Relaxed point defects in NaKTa2O6 (R3)

Each is one defect in a periodic cell, named by the atoms that it adds and removes. Nearby atoms may have rearranged, and its site needn't be the most stable one. Unless it was free, the lattice is the bulk crystal's, which may come from another functional.

One O vacancy (K6Na6O35Ta12, charge +2), loosely relaxed in r2SCAN:
59
Lattice="8.4163 1.6197 4.5859 5.6108 -6.4788 -4.5859 -2.8054 8.0985 -4.5859" pbc="T T T"
Ta 5.603 0.008 -6.834
O 4.242 -0.845 -5.706
O 7.058 -0.733 -5.685
O 5.515 1.614 -5.697
O 1.404 4.016 -5.728
O 4.201 4.054 -5.732
Na 5.757 -3.135 -5.613
Na 2.794 1.612 -5.629
Na 8.401 1.55 -5.528
Ta 0.001 3.238 -4.553
Ta 5.603 3.223 -4.573
Ta 8.425 -1.601 -4.525
Ta 2.818 -1.511 -4.467
O 5.589 -4.877 -3.494
O 4.221 -2.463 -3.458
O 9.794 2.409 -3.466
O 5.625 4.928 -3.527
K 8.375 -4.874 -3.408
O 7.012 -2.43 -3.406
K 5.637 0.017 -3.414
K 11.233 0.015 -3.408
O 1.426 2.405 -3.436
O 7.024 2.408 -3.439
O 4.23 2.486 -3.368
K 2.799 4.85 -3.41
K 8.398 4.846 -3.405
O 0.03 4.863 -3.424
O -1.402 7.261 -3.449
O 1.427 7.408 -3.375
O 8.463 -0.055 -3.327
O 2.901 0.019 -3.341
Ta 5.598 -3.351 -2.342
Ta 5.602 6.465 -2.286
Ta 8.425 1.644 -2.231
Ta 2.806 1.69 -2.207
Ta 11.217 -3.071 -2.147
O 9.862 -4.15 -1.225
O 5.541 -1.652 -1.165
Na 5.609 3.316 -1.15
Na 2.625 -1.735 -1.061
O 11.14 -1.585 -1.105
O 1.429 0.78 -1.13
O 9.88 0.903 -1.093
O 2.674 3.277 -1.124
O 8.416 3.25 -1.14
O 4.226 5.639 -1.133
O 7.016 5.671 -1.14
O 5.647 8.066 -1.13
Na 8.411 -1.626 -1.046
O 7.011 0.839 -1.044
O 4.305 1.016 -0.981
Ta 5.587 -0.184 -0.105
Ta 5.605 9.659 -0.015
O 4.272 3.884 1.068
O 6.98 3.964 1.124
O 9.819 -0.767 1.166
O 6.963 -0.696 1.208
K 8.45 1.638 1.18
O 6.977 2.335 3.342

One Ta vacancy (K6Na6O36Ta11, charge -5), relaxed in r2SCAN:
59
Lattice="8.4163 1.6197 4.5859 5.6108 -6.4788 -4.5859 -2.8054 8.0985 -4.5859" pbc="T T T"
Ta 5.603 0 -6.859
Na 2.908 1.555 -6.409
O 4.245 -0.928 -5.726
O 5.369 1.63 -5.702
O 1.441 3.95 -5.688
O 7.131 -0.63 -5.631
O 4.29 4.311 -5.606
Na 8.928 2.17 -5.36
Na 5.782 -3.965 -5.345
Ta 2.816 -1.615 -4.551
Ta 8.393 -1.618 -4.555
Ta -0.015 3.245 -4.545
Ta 5.61 3.233 -4.549
K 8.345 -4.936 -3.452
O 4.211 -2.531 -3.515
K 11.214 0.132 -3.465
O 1.382 2.31 -3.513
O 7.013 2.29 -3.505
O 2.974 -0.016 -3.42
K 5.621 0.001 -3.411
O 4.234 2.566 -3.376
O 5.842 4.782 -3.407
K 8.531 4.82 -3.435
K 2.787 4.854 -3.404
O -1.264 7.128 -3.414
O 7.006 -2.316 -3.345
O 8.568 -0.063 -3.338
O 9.724 2.452 -3.255
O 0.14 4.791 -3.347
O 1.452 7.357 -3.332
O 5.747 -4.768 -3.243
Ta 11.21 -3.214 -2.257
Ta 2.778 1.601 -2.26
Ta 5.588 6.476 -2.262
Ta 5.605 -3.258 -2.242
Ta 8.442 1.641 -2.249
O 9.836 -4.176 -1.196
O 12.565 -3.789 -1.182
O 10.904 -1.55 -1.199
O 1.573 0.723 -1.227
O 2.542 3.264 -1.159
O 4.297 5.435 -1.185
O 5.385 7.969 -1.241
Na 8.384 -1.58 -1.063
O 5.322 -1.543 -1.133
O 7.056 0.629 -1.122
O 4.325 1.049 -1.1
O 8.122 3.242 -1.099
O 7.121 5.841 -1.108
O 9.848 0.977 -1.001
Na 5.563 3.239 -1.033
Na 2.125 -1.431 -0.934
Ta 5.599 -0.004 0.019
O 7.056 -1.003 0.992
O 4.16 3.894 1.013
O 6.915 4.183 1.124
O 9.84 -0.76 1.192
O 5.733 1.608 1.169
K 8.399 1.613 1.309

One interstitial O atom (K6Na6O37Ta12, charge -2), loosely relaxed in r2SCAN:
61
Lattice="8.4163 1.6197 4.5859 5.6108 -6.4788 -4.5859 -2.8054 8.0985 -4.5859" pbc="T T T"
Ta 2.832 1.59 -9.058
O 4.076 0.805 -7.828
O 5.59 1.621 -5.753
Na 5.659 -3.08 -5.706
O 4.246 -0.812 -5.706
Na 3.003 1.506 -5.661
O 1.43 4.027 -5.699
O 4.233 4.04 -5.7
O 6.913 -0.984 -5.629
Na 8.574 1.775 -5.319
Ta 2.906 -1.594 -4.619
Ta 8.425 -1.589 -4.58
Ta 0.028 3.243 -4.529
Ta 5.622 3.205 -4.546
O 4.185 2.397 -3.489
O 5.62 -4.826 -3.439
K 8.387 -4.784 -3.4
O 4.255 -2.426 -3.401
O 2.831 -0.036 -3.385
K 5.633 -0.013 -3.397
O 8.447 0.013 -3.441
K 11.259 -0.003 -3.403
O 1.42 2.388 -3.413
O 7.021 2.375 -3.435
O 9.777 2.439 -3.427
O 0.067 4.828 -3.36
K 2.875 4.762 -3.391
O 5.653 4.805 -3.393
K 8.437 4.849 -3.396
O 7.067 -2.426 -3.341
O 2.152 7.26 -2.534
Ta 0.259 6.6 -2.428
Ta 11.237 -3.263 -2.252
Ta 5.629 6.491 -2.31
Ta 5.643 -3.222 -2.243
Ta 2.843 1.573 -2.207
Ta 8.358 1.579 -2.168
Na 2.686 -1.797 -1.381
O 4.358 0.963 -1.181
O 9.84 -4.072 -1.115
O 12.624 -4.096 -1.128
O 5.653 -1.651 -1.062
O 11.259 -1.642 -1.118
O 1.448 0.768 -1.087
O 7.029 0.768 -1.103
O 9.844 0.8 -1.113
O 2.806 3.22 -1.114
O 8.391 3.227 -1.109
O 4.218 5.654 -1.145
O 7.059 5.69 -1.1
O 5.621 8.08 -1.11
Na 8.287 -1.532 -1.02
Na 5.616 3.037 -0.93
Ta 5.406 -0.14 0.233
O 3.515 -0.791 0.333
O 7.189 -0.852 1.007
O 5.592 1.627 1.118
O 9.894 -0.843 1.193
K 8.422 1.595 1.201
O 4.239 4.036 1.159
O 7.029 4.033 1.176

One interstitial O atom (K6Na6O37Ta12, charge -1, atomic moments summing to 0.9 μB), loosely relaxed in r2SCAN:
61
Lattice="8.4163 1.6197 4.5859 5.6108 -6.4788 -4.5859 -2.8054 8.0985 -4.5859" pbc="T T T"
Ta 2.826 1.589 -9.078
O 4.048 0.77 -7.825
Na 5.651 -3.123 -5.705
O 4.244 -0.805 -5.708
O 5.642 1.614 -5.742
O 1.423 4.023 -5.702
O 4.234 4.039 -5.7
O 6.891 -0.984 -5.606
Na 2.978 1.524 -5.642
Na 8.513 1.751 -5.408
Ta 2.879 -1.605 -4.588
Ta 8.423 -1.601 -4.569
Ta 0.021 3.227 -4.542
Ta 5.623 3.222 -4.532
O 4.179 2.398 -3.5
O 5.627 -4.841 -3.432
K 8.401 -4.768 -3.375
O 4.269 -2.432 -3.421
O 2.839 -0.023 -3.395
K 5.634 -0.014 -3.397
O 8.436 0.006 -3.436
K 11.238 -0.015 -3.408
O 1.405 2.398 -3.384
O 7.004 2.386 -3.407
O 9.754 2.43 -3.45
K 2.862 4.743 -3.415
O 5.646 4.824 -3.399
K 8.437 4.849 -3.396
O 0.047 4.854 -3.4
O 7.076 -2.425 -3.322
O 2.104 7.107 -2.709
Ta 5.64 -3.242 -2.255
Ta 0.132 6.53 -2.334
Ta 5.63 6.493 -2.293
Ta 11.242 -3.248 -2.243
Ta 2.842 1.582 -2.217
Ta 8.386 1.586 -2.199
Na 2.744 -1.793 -1.281
O 4.384 0.961 -1.207
O 4.178 5.697 -1.162
O 9.853 -4.071 -1.11
O 5.602 -1.647 -1.067
O 11.257 -1.632 -1.118
O 1.49 0.73 -1.064
O 7.033 0.76 -1.103
O 9.846 0.799 -1.115
O 2.813 3.22 -1.11
O 8.404 3.219 -1.106
O 7.041 5.673 -1.104
O 5.622 8.082 -1.111
Na 8.303 -1.56 -1.029
Na 5.619 3.084 -0.947
Ta 5.523 -0.071 0.131
O 3.553 -0.644 0.494
O 7.214 -0.813 1.006
O 4.253 4.035 1.144
O 9.915 -0.832 1.211
O 5.616 1.606 1.151
K 8.444 1.607 1.202
O 7.028 4.035 1.173
O 7.041 2.408 3.457

One interstitial K atom (K7Na6O36Ta12, charge +1), loosely relaxed in r2SCAN:
61
Lattice="8.4163 1.6197 4.5859 5.6108 -6.4788 -4.5859 -2.8054 8.0985 -4.5859" pbc="T T T"
Ta 2.809 1.677 -9.103
Ta 5.595 0.057 -6.816
Na 5.582 -3.204 -5.664
O 4.214 -0.802 -5.7
O 7.017 -0.757 -5.685
O 5.558 1.67 -5.699
O 1.452 4.038 -5.673
O 4.253 4.158 -5.699
Na 8.413 1.64 -5.54
Na 2.849 1.698 -5.543
Ta 5.616 3.331 -4.584
Ta 2.798 -1.586 -4.518
Ta 8.401 -1.556 -4.518
Ta 0.026 3.326 -4.521
K 5.595 -0.158 -3.537
O 4.152 2.466 -3.47
O 7.07 2.451 -3.472
O 5.631 -4.823 -3.376
K 8.427 -4.803 -3.399
O 4.195 -2.413 -3.388
O 6.992 -2.387 -3.414
O 2.8 0.04 -3.398
O 8.414 0.054 -3.392
K 11.237 0.068 -3.369
O 1.394 2.467 -3.392
O 9.846 2.471 -3.379
O 0.053 4.931 -3.41
K 2.823 4.9 -3.367
O 5.627 4.889 -3.357
K 8.414 4.901 -3.371
O -1.366 7.315 -3.449
O 9.79 -2.349 -3.331
O 1.428 7.347 -3.336
Ta 5.607 -3.197 -2.237
Ta 11.237 -3.185 -2.213
Ta 2.738 1.661 -2.238
Ta 8.485 1.669 -2.229
Ta 5.618 6.571 -2.232
Na 5.611 1.794 -2.126
O 9.827 -4.015 -1.11
O 12.615 -3.997 -1.074
O 5.567 -1.589 -1.089
O 11.198 -1.583 -1.072
Na 8.432 -1.527 -1.097
O 4.158 0.785 -1.087
O 7.066 0.77 -1.093
O 1.368 0.889 -1.107
O 9.852 0.872 -1.107
O 2.841 3.287 -1.102
O 8.369 3.287 -1.092
O 4.195 5.787 -1.079
O 7.067 5.813 -1.088
O 5.594 8.178 -1.117
Na 2.813 -1.569 -1.027
K 5.623 3.682 -0.825
Ta 5.606 -0.007 0.119
O 7.021 -0.785 1.187
O 9.793 -0.751 1.17
O 5.629 1.697 1.153
K 8.398 1.675 1.192
O 7.046 4.158 1.265

One interstitial Na atom (K6Na7O36Ta12, charge +1), loosely relaxed in r2SCAN:
61
Lattice="8.4163 1.6197 4.5859 5.6108 -6.4788 -4.5859 -2.8054 8.0985 -4.5859" pbc="T T T"
Ta 5.645 0.026 -6.848
O 4.226 -0.791 -5.766
O 7.032 -0.805 -5.695
Na 2.795 1.636 -5.678
O 5.595 1.63 -5.697
O 4.201 4.016 -5.69
O 1.432 4.114 -5.739
Na 5.704 -3.192 -5.617
Na 8.426 1.724 -5.619
Ta 5.662 -6.45 -4.553
Ta 2.856 -1.583 -4.558
Ta 8.436 -1.571 -4.558
Ta 5.64 3.27 -4.593
Ta 0.07 3.294 -4.547
O 5.683 -4.806 -3.466
O 4.296 -2.385 -3.467
O 2.889 0.098 -3.524
O 8.482 0.055 -3.467
O 1.507 2.467 -3.483
O 7.15 2.479 -3.516
O 5.723 4.943 -3.502
K 8.526 4.927 -3.454
O -1.298 7.299 -3.505
K 8.407 -4.867 -3.374
O 7.094 -2.379 -3.36
K 5.656 0.047 -3.406
O 9.932 2.461 -3.362
O 0.069 4.888 -3.429
K 2.869 4.881 -3.403
O 1.498 7.301 -3.36
O 4.371 2.522 -3.243
Ta 5.651 -3.198 -2.272
Ta 2.824 1.626 -2.286
Ta 8.488 1.628 -2.272
Ta 5.652 6.552 -2.27
Ta 11.279 -3.204 -2.238
Na 6.421 3.699 -1.789
O 9.831 -4.017 -1.17
O 1.411 0.803 -1.2
O 6.974 0.952 -1.165
O 8.502 3.285 -1.155
O 4.279 5.613 -1.174
O 12.641 -4.048 -1.112
O 5.67 -1.597 -1.124
O 11.249 -1.6 -1.117
O 4.17 0.749 -1.089
O 9.813 0.769 -1.118
O 2.752 3.227 -1.087
O 7.076 5.712 -1.141
O 5.573 8.115 -1.122
Na 8.507 -1.663 -1.044
Na 2.844 -1.602 -1.031
Na 4.868 2.784 -0.503
Ta 5.657 -0.011 0.035
O 7.119 -0.784 1.089
K 8.442 1.66 1.149
O 7.063 4.062 1.139
O 9.917 -0.724 1.232
O 5.638 1.629 1.176
O 4.256 4.066 1.152
K 5.661 6.486 1.158

One interstitial Ta atom (K6Na6O36Ta13, charge +5), loosely relaxed in r2SCAN:
61
Lattice="8.4163 1.6197 4.5859 5.6108 -6.4788 -4.5859 -2.8054 8.0985 -4.5859" pbc="T T T"
O 5.5 1.669 -5.839
O 4.264 -0.809 -5.723
O 1.405 4.027 -5.748
O 4.234 4.219 -5.694
Na 5.574 -3.218 -5.611
Na 2.724 1.628 -5.645
Na 8.466 2.754 -4.99
Ta 5.633 -6.372 -4.557
Ta 5.561 3.171 -4.61
Ta 8.421 -1.683 -4.49
Ta 2.849 -1.53 -4.525
O -1.329 7.132 -3.655
O 4.228 -2.542 -3.565
O 1.409 2.282 -3.551
O 6.988 -2.377 -3.469
K 5.666 0.036 -3.522
K 11.19 0.017 -3.458
O 4.18 2.419 -3.453
O 7.014 2.36 -3.484
K 2.746 4.633 -3.541
O 5.753 -4.901 -3.406
K 8.445 -4.859 -3.406
O 9.881 2.502 -3.367
K 8.456 4.934 -3.363
O 1.525 7.15 -3.443
O 2.937 -0.056 -3.322
O 8.517 -0.057 -3.343
O 0.074 4.725 -3.266
O 5.736 4.772 -3.305
Ta -0.102 6.444 -2.358
Ta 5.575 -3.234 -2.255
Ta 8.491 1.619 -2.263
Ta 2.743 1.667 -2.285
Ta 5.806 6.359 -2.318
Ta 11.207 -3.109 -2.212
Ta 3.075 7.258 -2.089
O 5.397 -1.517 -1.282
Na 5.682 3.236 -1.255
O 4.106 5.673 -1.315
O 4.834 8.034 -1.312
O 11.085 -1.538 -1.235
O 1.431 0.654 -1.2
O 2.545 3.287 -1.203
O 8.284 3.293 -1.2
O 1.679 6.119 -1.19
O 9.785 -3.95 -1.134
O 12.69 -3.811 -1.072
Na 2.874 -1.647 -1.103
O 7.056 0.823 -1.073
O 9.895 0.98 -1.076
Na 8.42 -1.733 -1.034
O 4.258 1.102 -1.039
O 7.065 5.899 -1.027
Ta 5.564 0.067 -0.227
Ta 8.404 4.785 0.049
O 4.274 3.906 0.949
O 6.914 -1.201 0.966
O 9.774 -0.75 1.146
O 6.958 3.96 1.072
K 8.374 1.596 1.177
O 5.689 1.046 1.649

One interstitial Ta atom (K6Na6O36Ta13, charge +4, atomic moments summing to 0.8 μB), loosely relaxed in r2SCAN:
61
Lattice="8.4163 1.6197 4.5859 5.6108 -6.4788 -4.5859 -2.8054 8.0985 -4.5859" pbc="T T T"
O 5.515 1.66 -5.825
O 4.246 -0.816 -5.73
O 7.213 -0.449 -5.737
Na 2.685 1.636 -5.698
O 1.395 4.038 -5.742
O 4.228 4.181 -5.702
Na 5.559 -3.266 -5.622
Na 8.459 2.831 -4.948
Ta 2.832 -1.557 -4.551
Ta 5.556 3.195 -4.614
Ta 8.413 -1.71 -4.493
O -1.326 7.133 -3.653
O 4.238 -2.53 -3.557
O 6.992 -2.416 -3.471
K 5.651 0.022 -3.5
O 1.413 2.304 -3.539
O 4.186 2.419 -3.452
O 7.011 2.377 -3.459
K 2.782 4.696 -3.542
O 5.717 -4.93 -3.406
O 9.879 2.481 -3.362
K 8.435 4.948 -3.361
O 1.512 7.169 -3.406
O 2.921 -0.06 -3.346
O 8.497 -0.087 -3.313
O 0.068 4.73 -3.274
O 5.682 4.796 -3.311
Ta -0.117 6.433 -2.351
Ta 5.569 -3.268 -2.281
Ta 11.214 -3.163 -2.251
Ta 8.478 1.611 -2.281
Ta 2.767 1.652 -2.302
Ta 5.767 6.42 -2.322
Ta 2.958 7.25 -1.987
Na 5.696 3.224 -1.27
O 4.087 5.743 -1.255
O 5.047 8.092 -1.262
O 5.47 -1.551 -1.244
O 11.105 -1.566 -1.245
O 1.435 0.676 -1.197
O 2.587 3.283 -1.211
O 8.322 3.289 -1.195
O 9.765 -3.933 -1.132
O 12.697 -3.815 -1.089
Na 8.398 -1.722 -1.051
Na 2.901 -1.643 -1.14
O 7.037 0.863 -1.097
O 4.252 1.036 -1.055
O 9.882 0.951 -1.077
O 7.047 5.867 -1.044
Ta 5.609 0.061 -0.183
Ta 0.025 0.036 -0.031
Ta 8.403 4.793 0.035
O 4.277 3.896 0.939
O 6.988 -1.017 1.027
O 6.961 3.959 1.064
K 5.575 6.474 1.122
O 9.82 -0.77 1.156
K 2.822 1.593 1.163
K 8.386 1.595 1.157
O 5.665 1.154 1.574

O in place of one K atom (K5Na6O37Ta12, charge +1), loosely relaxed in r2SCAN:
60
Lattice="8.4163 1.6197 4.5859 5.6108 -6.4788 -4.5859 -2.8054 8.0985 -4.5859" pbc="T T T"
O 4.378 1.067 -7.917
O 5.077 2.231 -7.357
O 5.335 1.751 -5.958
O 4.265 -0.795 -5.709
Na 8.426 1.623 -5.676
O 1.423 4.088 -5.684
Na 5.562 -3.335 -5.646
O 7.094 -0.606 -5.609
Na 2.729 1.549 -5.638
O 4.263 4.214 -5.645
Ta 8.433 -1.726 -4.525
Ta 5.605 3.354 -4.48
O 7.06 2.299 -3.614
O 6.98 -2.468 -3.512
O 1.453 2.364 -3.518
O 4.252 2.395 -3.451
O 9.851 2.369 -3.486
O 5.526 -4.875 -3.367
O 4.215 -2.443 -3.441
K 5.598 -0.013 -3.39
K 11.243 -0.011 -3.402
K 2.852 4.843 -3.431
K 8.403 4.883 -3.408
O 1.451 7.145 -3.448
O 2.826 -0.05 -3.335
O 8.466 -0.138 -3.271
O 0.033 4.759 -3.315
O 5.668 4.802 -3.276
Ta 11.144 -3.264 -2.298
Ta 8.412 1.538 -2.305
Ta 5.637 -3.245 -2.236
Ta 2.788 1.597 -2.246
Ta 0.142 6.268 -2.247
Ta 5.597 6.544 -2.193
Na 2.862 -1.665 -1.245
O 5.618 -1.564 -1.178
O 11.204 -1.603 -1.18
O 2.768 3.33 -1.244
O 8.389 3.254 -1.231
O 9.821 -4.015 -1.103
O 12.626 -3.991 -1.121
O 1.365 0.909 -1.118
O 4.229 0.894 -1.082
O 7.008 0.865 -1.114
O 9.875 0.916 -1.115
Na 5.584 3.156 -1.081
O 4.219 5.747 -1.079
O 7.071 5.744 -1.09
O 5.756 8.147 -1.074
Na 8.339 -1.549 -1.04
Ta 13.938 -4.744 -0.013
Ta 5.556 0.009 0.047
Ta 11.222 -0.028 0.035
Ta 8.406 4.757 -0.034
O 9.818 -0.836 1.128
K 8.424 1.605 1.149
O 4.264 3.977 1.056
O 7.027 3.994 1.131
O 7.067 -0.824 1.156
O 5.649 1.544 1.269

O in place of one K atom (K5Na6O37Ta12, charge -1), loosely relaxed in r2SCAN:
60
Lattice="8.4163 1.6197 4.5859 5.6108 -6.4788 -4.5859 -2.8054 8.0985 -4.5859" pbc="T T T"
O 6.008 2.034 -6.336
O 4.297 -0.993 -5.76
O 7.073 -0.577 -5.701
Na 2.579 1.66 -5.705
O 1.433 4.065 -5.714
O 4.236 4.144 -5.673
Na 5.598 -3.226 -5.627
Na 8.476 1.645 -5.587
O 4.92 1.447 -5.491
Ta 5.66 -6.435 -4.559
Ta 8.419 -1.665 -4.565
Ta 2.844 -1.604 -4.601
Ta 5.612 3.284 -4.576
O 1.383 7.109 -3.651
O 7.054 2.306 -3.631
O 4.199 -2.483 -3.453
O 6.969 -2.422 -3.508
O 1.438 2.359 -3.546
O 9.802 2.419 -3.496
O -1.407 7.177 -3.505
O 5.634 -4.901 -3.381
O 2.889 0.016 -3.45
K 5.626 -0.016 -3.394
O 0.05 4.805 -3.356
O 5.683 4.8 -3.373
K 2.815 4.863 -3.43
K 8.436 4.889 -3.427
O 8.466 -0.091 -3.327
O 4.252 2.545 -3.28
Ta 11.181 -3.251 -2.26
Ta 5.643 -3.226 -2.272
Ta 2.819 1.649 -2.269
Ta 8.411 1.612 -2.303
Ta 0.02 6.484 -2.311
Ta 5.603 6.52 -2.285
O 5.649 -1.576 -1.229
O 11.163 -1.567 -1.223
O 1.416 0.77 -1.176
O 2.61 3.304 -1.214
O 8.362 3.291 -1.236
O 4.227 5.652 -1.156
O 5.531 8.127 -1.198
O 12.663 -3.943 -1.133
O 4.238 0.899 -1.123
O 7 0.889 -1.132
O 9.878 0.946 -1.145
Na 5.566 3.235 -1.071
O 7.074 5.8 -1.131
O 9.829 -3.844 -1.044
Na 2.824 -1.625 -1.045
Na 8.409 -1.625 -1.02
Ta 5.555 0.015 0.033
Ta 8.401 4.862 0.011
O 4.248 3.968 1.016
O 7.042 -0.88 1.058
O 9.801 -0.801 1.087
K 8.415 1.629 1.145
O 6.995 4.019 1.078
K 5.609 6.471 1.141
O 5.614 1.5 1.304

O in place of one K atom (K5Na6O37Ta12, charge -3), loosely relaxed in r2SCAN:
60
Lattice="8.4163 1.6197 4.5859 5.6108 -6.4788 -4.5859 -2.8054 8.0985 -4.5859" pbc="T T T"
O 3.254 2.6 -7.121
Ta 5.643 0.111 -6.878
O 1.434 4.04 -5.769
O 4.274 -0.838 -5.73
O 7.056 -0.818 -5.699
O 5.593 1.623 -5.698
O 4.32 4.271 -5.622
Na 8.58 1.714 -5.534
Na 2.75 1.413 -5.366
Ta 0.054 3.273 -4.56
Ta 5.609 3.302 -4.568
Ta 2.886 -1.682 -4.539
Ta 8.445 -1.656 -4.534
Ta 5.693 -6.215 -4.358
O 5.332 -4.261 -4.282
O -1.259 7.133 -3.602
O 2.84 0.036 -3.459
O 8.495 0.022 -3.458
O 1.461 2.406 -3.452
O 9.836 2.49 -3.458
O 7.082 -2.413 -3.352
K 5.658 -0.025 -3.425
K 11.267 0.017 -3.4
O 4.231 2.444 -3.428
O 7.058 2.407 -3.442
O 0.131 4.845 -3.412
O 5.696 4.842 -3.362
K 2.855 4.87 -3.421
K 8.374 4.867 -3.422
O 1.498 7.318 -3.369
O 4.173 -2.335 -3.278
Ta 5.701 -3.543 -2.456
Ta 8.469 1.628 -2.275
Ta 2.837 1.589 -2.219
Ta 5.626 6.57 -2.194
Na 0.097 3.523 -1.4
O 7.104 0.742 -1.161
O 4.281 0.807 -1.181
O 9.866 -4.073 -1.135
Na 8.327 -1.734 -1.138
Na 2.851 -1.648 -1.093
O 5.616 -1.635 -1.115
O 11.25 -1.639 -1.105
O 1.472 0.738 -1.132
O 9.901 0.88 -1.143
O 2.814 3.239 -1.144
Na 5.617 3.226 -1.057
O 8.383 3.24 -1.125
O 4.256 5.637 -1.13
O 7.079 5.727 -1.1
O 5.61 8.107 -1.103
Ta 5.646 -0.084 -0.041
O 5.689 1.685 1.023
O 4.276 4.075 1.147
O 7.063 -0.812 1.157
O 9.829 -0.785 1.153
K 8.457 1.613 1.182
O 7.089 4.091 1.209
Ta 5.661 3.138 2.294
O 6.981 2.248 3.391

O in place of one K atom (K5Na6O37Ta12, charge -2, atomic moments summing to 0.9 μB), loosely relaxed in r2SCAN:
60
Lattice="8.4163 1.6197 4.5859 5.6108 -6.4788 -4.5859 -2.8054 8.0985 -4.5859" pbc="T T T"
O 3.515 2.792 -7.361
Ta 5.638 0.082 -6.872
O 1.485 3.968 -5.767
O 4.27 -0.839 -5.727
O 7.06 -0.783 -5.703
O 5.531 1.641 -5.725
O 4.31 4.301 -5.575
Na 2.763 1.491 -5.47
Na 8.584 1.686 -5.548
Ta 5.618 3.292 -4.569
Ta 5.702 -6.34 -4.457
Ta 2.877 -1.661 -4.542
Ta 8.456 -1.649 -4.549
Ta 0.041 3.256 -4.544
O 5.194 -4.382 -4.106
O -1.294 7.08 -3.606
O 8.495 0.029 -3.46
O 2.823 0.063 -3.499
O 7.078 2.403 -3.474
O 7.044 -2.391 -3.396
O 9.87 -2.403 -3.415
K 5.655 0.001 -3.43
K 11.264 -0.008 -3.396
O 1.456 2.413 -3.444
O 4.241 2.449 -3.418
O 9.89 2.507 -3.394
O 0.13 4.821 -3.393
K 2.85 4.873 -3.4
K 8.363 4.853 -3.392
O 1.472 7.297 -3.395
O 4.184 -2.293 -3.268
O 5.699 4.837 -3.336
Ta 5.695 -3.38 -2.353
Ta 8.457 1.617 -2.266
Ta 2.843 1.602 -2.241
Ta 5.637 6.543 -2.221
Na 0.087 3.422 -1.272
O 1.439 0.777 -1.154
O 4.258 0.778 -1.188
O 7.074 0.76 -1.163
O 9.863 -4.059 -1.122
Na 8.352 -1.706 -1.125
O 11.316 -1.658 -1.095
Na 2.859 -1.646 -1.062
O 5.617 -1.647 -1.124
O 9.882 0.828 -1.149
O 2.825 3.25 -1.145
O 8.393 3.228 -1.122
O 4.265 5.651 -1.118
O 7.106 5.755 -1.101
O 5.603 8.112 -1.112
Na 5.613 3.2 -1.037
Ta 5.624 -0.052 -0.014
O 5.658 1.66 1.036
O 7.06 -0.819 1.147
O 9.834 -0.791 1.148
K 8.452 1.608 1.165
O 7.065 4.064 1.176
Ta 5.643 3.152 2.306
O 6.995 2.235 3.365

O in place of one Na atom (K6Na5O37Ta12, charge +1), loosely relaxed in r2SCAN:
60
Lattice="8.4163 1.6197 4.5859 5.6108 -6.4788 -4.5859 -2.8054 8.0985 -4.5859" pbc="T T T"
Ta 5.593 0.028 -6.833
O 4.275 -0.944 -5.713
O 7.07 -0.722 -5.719
O 5.528 1.616 -5.713
O 1.572 3.693 -5.652
O 4.29 4.2 -5.702
Na 5.526 -3.251 -5.569
Na 8.342 1.645 -5.563
O 2.276 2.507 -5.077
Ta 2.803 -1.583 -4.563
Ta 5.555 3.218 -4.523
Ta 11.187 3.239 -4.522
O 1.587 2.383 -3.815
O -1.339 7.233 -3.551
O 5.678 -4.821 -3.477
O 7.035 2.372 -3.491
K 8.406 -4.867 -3.396
O 4.157 -2.521 -3.353
O 6.995 -2.368 -3.441
O 2.864 -0.041 -3.356
K 5.613 0 -3.427
O 8.461 0.001 -3.432
K 11.182 0.038 -3.374
O 9.81 2.455 -3.396
O 0.087 4.816 -3.428
O 5.682 4.847 -3.383
K 8.418 4.846 -3.405
K 2.803 4.854 -3.417
O 1.417 7.315 -3.375
O 4.278 2.467 -3.273
Ta 5.718 -3.188 -2.337
Ta 5.599 6.526 -2.322
Ta 11.148 -3.278 -2.196
Ta 2.866 1.566 -2.187
Ta 8.398 1.642 -2.24
O 6.997 0.708 -1.169
O 1.335 0.864 -1.231
O 2.68 3.249 -1.166
O 5.527 8.109 -1.151
O 9.827 -4.127 -1.125
O 12.605 -4.04 -1.111
O 5.442 -1.663 -1.109
Na 8.491 -1.562 -1.072
O 11.134 -1.641 -1.109
Na 2.757 -1.546 -1.065
O 4.18 0.835 -1.067
O 9.797 0.821 -1.093
Na 5.552 3.137 -1.13
O 8.128 3.242 -1.118
O 4.283 5.606 -1.137
O 7.113 5.847 -1.137
Ta 2.854 4.907 -0.021
Ta 8.184 4.884 0.038
Ta 5.617 -0.027 0.056
O 7.02 -0.869 1.108
O 5.657 1.622 1.133
O 4.208 4.001 1.127
O 9.791 -0.781 1.15
K 8.403 1.635 1.162
O 7.035 4.098 1.267
